Relaxed structures: Fm-3m LiCl(100) on P63mc GaN(10-10)

6 cells of LiCl(100) on 5 of GaN(10-10), with [001] along [0001]; the film is strained by +4.4% and +2.0% in the plane and −1.8% along its normal. The learned potential PET-MAD placed the film on the substrate, for up to three pairs of terminations. DFT then relaxed up to 6 Å on each side of the interface, with the rest of the substrate held and the rest of the film rigid, and the same atoms of each slab alone.

The interface (48 Cl, 70 Ga, 48 Li and 70 N atoms), relaxed in r2SCAN+rVV10:
236
Lattice="0 5.1828 0 -15.9118 0 0 0 0 51.2" pbc="T T F"
N -12.729 3.224 6.515
N -9.547 3.224 6.515
N -6.364 3.224 6.515
N -3.182 3.224 6.515
N 0 3.224 6.515
Ga -12.731 5.015 6.779
Ga -9.548 5.015 6.779
Ga -6.366 5.015 6.779
Ga -3.183 5.015 6.779
Ga -0.001 5.015 6.779
Ga -14.319 2.605 7.319
Ga -11.137 2.605 7.319
Ga -7.954 2.605 7.319
Ga -4.772 2.605 7.319
Ga -1.59 2.605 7.319
N -14.321 0.658 7.393
N -11.139 0.658 7.393
N -7.957 0.658 7.393
N -4.774 0.658 7.393
N -1.592 0.658 7.393
N -14.32 3.223 9.24
N -11.137 3.223 9.24
N -7.955 3.223 9.24
N -4.773 3.223 9.24
N -1.59 3.223 9.24
Ga -14.322 5.163 9.294
Ga -11.139 5.163 9.294
Ga -7.957 5.163 9.294
Ga -4.774 5.163 9.294
Ga -1.592 5.163 9.294
Ga -12.728 2.606 10.147
Ga -9.546 2.606 10.147
Ga -6.364 2.606 10.147
Ga -3.181 2.606 10.147
Ga 0.001 2.606 10.147
N -12.731 0.646 10.157
N -9.549 0.646 10.157
N -6.367 0.646 10.157
N -3.184 0.646 10.157
N -0.002 0.646 10.157
Ga -12.729 0 11.996
Ga -9.547 0 11.996
Ga -6.365 0 11.996
Ga -3.182 0 11.996
Ga 0 0 11.996
N -12.729 3.23 11.996
N -9.547 3.23 11.996
N -6.365 3.23 11.996
N -3.182 3.23 11.996
N 0 3.23 11.996
N -14.321 0.639 12.915
N -11.138 0.639 12.915
N -7.956 0.639 12.915
N -4.774 0.639 12.915
N -1.591 0.639 12.915
Ga -14.321 2.591 12.915
Ga -11.138 2.591 12.915
Ga -7.956 2.591 12.915
Ga -4.774 2.591 12.915
Ga -1.591 2.591 12.915
Ga -14.321 0 14.752
Ga -11.138 0 14.752
Ga -7.956 0 14.752
Ga -4.774 0 14.752
Ga -1.591 0 14.752
N -14.321 3.23 14.752
N -11.138 3.23 14.752
N -7.956 3.23 14.752
N -4.774 3.23 14.752
N -1.591 3.23 14.752
N -12.729 0.639 15.671
N -9.547 0.639 15.671
N -6.365 0.639 15.671
N -3.182 0.639 15.671
N 0 0.639 15.671
Ga -12.729 2.591 15.671
Ga -9.547 2.591 15.671
Ga -6.365 2.591 15.671
Ga -3.182 2.591 15.671
Ga 0 2.591 15.671
Ga -12.729 0 17.508
Ga -9.547 0 17.508
Ga -6.365 0 17.508
Ga -3.182 0 17.508
Ga 0 0 17.508
N -12.729 3.23 17.508
N -9.547 3.23 17.508
N -6.365 3.23 17.508
N -3.182 3.23 17.508
N 0 3.23 17.508
N -14.321 0.639 18.427
N -11.138 0.639 18.427
N -7.956 0.639 18.427
N -4.774 0.639 18.427
N -1.591 0.639 18.427
Ga -14.321 2.591 18.427
Ga -11.138 2.591 18.427
Ga -7.956 2.591 18.427
Ga -4.774 2.591 18.427
Ga -1.591 2.591 18.427
N -14.325 3.236 20.248
N -11.121 3.239 20.246
Ga -14.326 0.005 20.255
Ga -11.117 0.005 20.251
Ga -7.952 0.009 20.279
Ga -4.773 0.012 20.288
Ga -1.599 0.012 20.278
N -7.96 3.234 20.271
N -4.773 3.233 20.282
N -1.605 3.237 20.266
N -12.72 0.644 21.119
Ga -12.711 2.583 21.093
Ga -0.01 2.582 21.121
N -15.906 0.638 21.175
N -9.552 0.639 21.182
N -6.367 0.638 21.191
N -3.175 0.636 21.207
Ga -9.548 2.585 21.177
Ga -6.374 2.585 21.185
Ga -3.187 2.584 21.19
N -12.721 3.251 22.932
Ga -12.695 0.011 22.963
N -15.895 3.25 22.986
N -9.589 3.245 23.034
N -6.389 3.242 23.048
Ga -15.879 0.018 23.066
Ga -9.58 0.022 23.066
Ga -6.381 0.019 23.087
Ga -3.16 0.023 23.113
N -3.16 3.243 23.081
Ga -14.294 2.448 23.588
Ga -11.178 2.499 23.814
Ga -4.79 2.509 23.82
Ga -1.549 2.487 23.794
N -14.255 0.639 23.897
N -7.982 0.641 23.926
N -4.774 0.642 23.922
Ga -7.992 2.519 23.852
N -11.175 0.633 23.957
N -1.541 0.632 23.958
Li -12.663 0.422 25.526
Li -8.582 0.245 25.715
Li -4.736 0.307 25.832
Li -0.935 0.402 25.89
Cl -12.057 3.115 26.05
Cl -8.405 3.076 26.101
Cl -4.981 3.118 26.125
Cl -0.819 3.095 26.144
Cl -14.383 0.48 27.187
Cl -2.932 0.503 27.249
Li -14.21 3.022 27.228
Li -2.952 3.011 27.311
Li -14.025 0.485 29.59
Cl -11.202 0.493 29.591
Cl -6.048 0.492 29.568
Cl -13.965 3.08 29.611
Li -3.224 0.487 29.665
Li -11.135 3.086 29.74
Cl -8.627 3.088 29.681
Cl -3.282 3.087 29.657
Li -8.645 0.502 29.818
Cl -0.671 0.493 29.796
Li -6.13 3.083 29.75
Li -0.649 3.093 29.861
Cl -13.928 0.492 32.182
Li -11.276 0.492 32.182
Cl -8.624 0.492 32.182
Li -5.972 0.492 32.182
Cl -3.32 0.492 32.182
Li -0.668 0.492 32.182
Li -13.928 3.084 32.182
Cl -11.276 3.084 32.182
Li -8.624 3.084 32.182
Cl -5.972 3.084 32.182
Li -3.32 3.084 32.182
Cl -0.668 3.084 32.182
Li -13.928 0.492 34.678
Cl -11.276 0.492 34.678
Li -8.624 0.492 34.678
Cl -5.972 0.492 34.678
Li -3.32 0.492 34.678
Cl -0.668 0.492 34.678
Cl -13.928 3.084 34.678
Li -11.276 3.084 34.678
Cl -8.624 3.084 34.678
Li -5.972 3.084 34.678
Cl -3.32 3.084 34.678
Li -0.668 3.084 34.678
Cl -13.928 0.492 37.173
Li -11.276 0.492 37.173
Cl -8.624 0.492 37.173
Li -5.972 0.492 37.173
Cl -3.32 0.492 37.173
Li -0.668 0.492 37.173
Li -13.928 3.084 37.173
Cl -11.276 3.084 37.173
Li -8.624 3.084 37.173
Cl -5.972 3.084 37.173
Li -3.32 3.084 37.173
Cl -0.668 3.084 37.173
Li -13.928 0.492 39.668
Cl -11.276 0.492 39.668
Li -8.624 0.492 39.668
Cl -5.972 0.492 39.668
Li -3.32 0.492 39.668
Cl -0.668 0.492 39.668
Cl -13.928 3.084 39.668
Li -11.276 3.084 39.668
Cl -8.624 3.084 39.668
Li -5.972 3.084 39.668
Cl -3.32 3.084 39.668
Li -0.668 3.084 39.668
Cl -13.929 0.491 42.136
Cl -8.625 0.491 42.136
Cl -3.322 0.491 42.136
Cl -11.277 3.082 42.136
Cl -5.973 3.082 42.136
Cl -0.67 3.082 42.136
Li -11.261 0.5 42.199
Li -5.957 0.5 42.199
Li -0.653 0.5 42.199
Li -13.913 3.092 42.199
Li -8.609 3.092 42.199
Li -3.305 3.092 42.199
Li -13.924 0.497 44.526
Li -8.62 0.497 44.526
Li -3.316 0.497 44.526
Li -11.272 3.089 44.526
Li -5.968 3.089 44.526
Li -0.664 3.089 44.526
Cl -11.273 0.492 44.698
Cl -5.969 0.492 44.698
Cl -0.665 0.492 44.698
Cl -13.925 3.083 44.698
Cl -8.621 3.083 44.698
Cl -3.317 3.083 44.698

The strained slab of Fm-3m LiCl(100) alone (48 Cl and 48 Li atoms), relaxed in r2SCAN+rVV10:
96
Lattice="0 5.1828 0 -15.9118 0 0 0 0 30.72" pbc="T T F"
Cl -13.909 0.497 6.585
Cl -8.603 0.5 6.593
Cl -3.302 0.499 6.587
Cl -11.262 3.09 6.592
Cl -5.951 3.088 6.59
Cl -0.649 3.091 6.588
Li -11.326 0.485 6.774
Li -6.003 0.494 6.768
Li -0.704 0.505 6.767
Li -13.952 3.084 6.767
Li -8.653 3.087 6.768
Li -3.35 3.08 6.77
Li -13.927 0.505 9.087
Li -8.622 0.495 9.085
Cl -5.956 0.503 9.15
Li -3.317 0.494 9.082
Cl -0.652 0.504 9.149
Cl -13.918 3.088 9.15
Li -11.273 3.092 9.08
Cl -8.606 3.095 9.15
Li -5.972 3.101 9.078
Cl -3.301 3.092 9.149
Li -0.658 3.09 9.078
Cl -11.26 0.499 9.151
Cl -13.916 0.5 11.619
Li -11.264 0.5 11.619
Cl -8.612 0.5 11.619
Li -5.96 0.5 11.619
Cl -3.308 0.5 11.619
Li -0.656 0.5 11.619
Li -13.916 3.092 11.619
Cl -11.264 3.092 11.619
Li -8.612 3.092 11.619
Cl -5.96 3.092 11.619
Li -3.308 3.092 11.619
Cl -0.656 3.092 11.619
Li -13.916 0.5 14.114
Cl -11.264 0.5 14.114
Li -8.612 0.5 14.114
Cl -5.96 0.5 14.114
Li -3.308 0.5 14.114
Cl -0.656 0.5 14.114
Cl -13.916 3.092 14.114
Li -11.264 3.092 14.114
Cl -8.612 3.092 14.114
Li -5.96 3.092 14.114
Cl -3.308 3.092 14.114
Li -0.656 3.092 14.114
Cl -13.916 0.5 16.61
Li -11.264 0.5 16.61
Cl -8.612 0.5 16.61
Li -5.96 0.5 16.61
Cl -3.308 0.5 16.61
Li -0.656 0.5 16.61
Li -13.916 3.092 16.61
Cl -11.264 3.092 16.61
Li -8.612 3.092 16.61
Cl -5.96 3.092 16.61
Li -3.308 3.092 16.61
Cl -0.656 3.092 16.61
Li -13.916 0.5 19.105
Cl -11.264 0.5 19.105
Li -8.612 0.5 19.105
Cl -5.96 0.5 19.105
Li -3.308 0.5 19.105
Cl -0.656 0.5 19.105
Cl -13.916 3.092 19.105
Li -11.264 3.092 19.105
Cl -8.612 3.092 19.105
Li -5.96 3.092 19.105
Cl -3.308 3.092 19.105
Li -0.656 3.092 19.105
Cl -13.918 0.499 21.572
Li -11.249 0.508 21.635
Cl -8.614 0.499 21.572
Li -5.945 0.508 21.635
Cl -3.31 0.499 21.572
Li -0.641 0.508 21.635
Li -13.901 3.099 21.635
Cl -11.266 3.09 21.572
Li -8.597 3.099 21.635
Cl -5.962 3.09 21.572
Li -3.293 3.099 21.635
Cl -0.658 3.09 21.572
Li -13.912 0.505 23.962
Li -8.608 0.505 23.962
Li -3.304 0.505 23.962
Li -11.26 3.097 23.962
Li -5.956 3.097 23.962
Li -0.652 3.097 23.962
Cl -11.261 0.5 24.135
Cl -5.957 0.5 24.135
Cl -0.653 0.5 24.135
Cl -13.913 3.091 24.135
Cl -8.609 3.091 24.135
Cl -3.305 3.091 24.135
